Relaxed crystal structures

Ba2ZnO3 (C2/c), relaxed in PBEsol:
{"group": "C2/c", "cell": {"a": 5.805, "b": 11.277, "c": 12.456, "beta": 93.46}, "sites": [["Ba", "8f", 0.233, 0.2051, 0.3472], ["Ba", "8f", 0.2398, 0.1037, 0.9248], ["Zn", "8f", 0.2281, 0.4981, 0.8368], ["O", "4e", 0, 0.0051, 0.25], ["O", "4e", 0, 0.4036, 0.25], ["O", "8f", 0.1792, 0.3286, 0.8675], ["O", "8f", 0.2248, 0.099, 0.5339]]}
